Relaxed surfaces of Si2CN4 (Aea2)

Miller indices refer to the conventional cell with roughly a = 5.5 Å, b = 13.9 Å, c = 4.8 Å. A slab's termination, or an adsorbate's site, needn't be the most stable one. Unless it was free, the lattice is the bulk crystal's, which may come from another functional.

A (110) slab (10 C, 40 N and 20 Si atoms), relaxed in r2SCAN:
70
Lattice="4.8503 0 0 0 14.9601 0 0 0 25.9429" pbc="T T F"
N 0.699 3.415 7.607
N 0.957 9.38 7.69
N 3.573 11.335 7.747
Si 2.246 3.147 7.926
C 2.822 0.395 8.007
N 2.927 1.621 7.954
C 1.662 8.416 7.974
Si 0.252 10.875 7.987
N 2.779 14.156 8.04
N 2.353 7.449 8.207
N 3.142 4.515 8.439
Si 2.779 12.507 8.667
Si 4.801 4.175 8.871
N 1.125 12.017 8.902
Si 2.367 5.946 9.125
N 0.712 5.644 9.433
N 4.74 3.157 10.27
N 3.449 12.64 10.269
Si 0.236 12.15 10.409
N 0.287 8.196 10.544
C 0.138 2.071 10.722
N 3.183 6.186 10.653
Si 0.021 6.533 10.732
C 0.286 9.369 10.807
N 0.315 10.556 11.039
N 0.431 0.991 11.187
N 0.956 13.263 11.472
Si 2.626 12.985 11.755
Si 2.504 5.719 12.173
N 0.825 6.073 12.198
Si 0.14 14.626 12.19
N 2.769 4.078 12.444
N 3.316 14.36 12.504
N 2.832 11.676 12.824
C 2.738 2.999 12.971
C 2.808 10.479 12.971
N 2.832 9.282 13.119
N 3.316 6.599 13.439
N 2.769 1.92 13.499
N 0.825 14.885 13.745
Si 2.504 0.279 13.77
Si 0.14 6.332 13.753
Si 2.626 7.973 14.188
N 0.956 7.695 14.471
N 0.431 5.007 14.756
N 0.315 10.403 14.903
C 0.286 11.589 15.136
C 0.138 3.928 15.221
Si 0.021 14.425 15.211
N 3.183 14.772 15.29
N 0.287 12.762 15.399
Si 0.236 8.809 15.534
N 4.74 2.842 15.672
N 3.449 8.318 15.674
N 0.712 0.355 16.51
Si 2.367 0.053 16.817
N 1.125 8.941 17.041
Si 4.801 1.823 17.072
Si 2.779 8.452 17.276
N 3.142 1.483 17.504
N 2.353 13.51 17.736
C 2.822 5.603 17.936
N 2.779 6.802 17.903
Si 2.246 2.851 18.017
N 2.927 4.377 17.989
Si 0.252 10.084 17.956
C 1.662 12.542 17.969
N 3.573 9.624 18.196
N 0.699 2.584 18.336
N 0.957 11.578 18.253
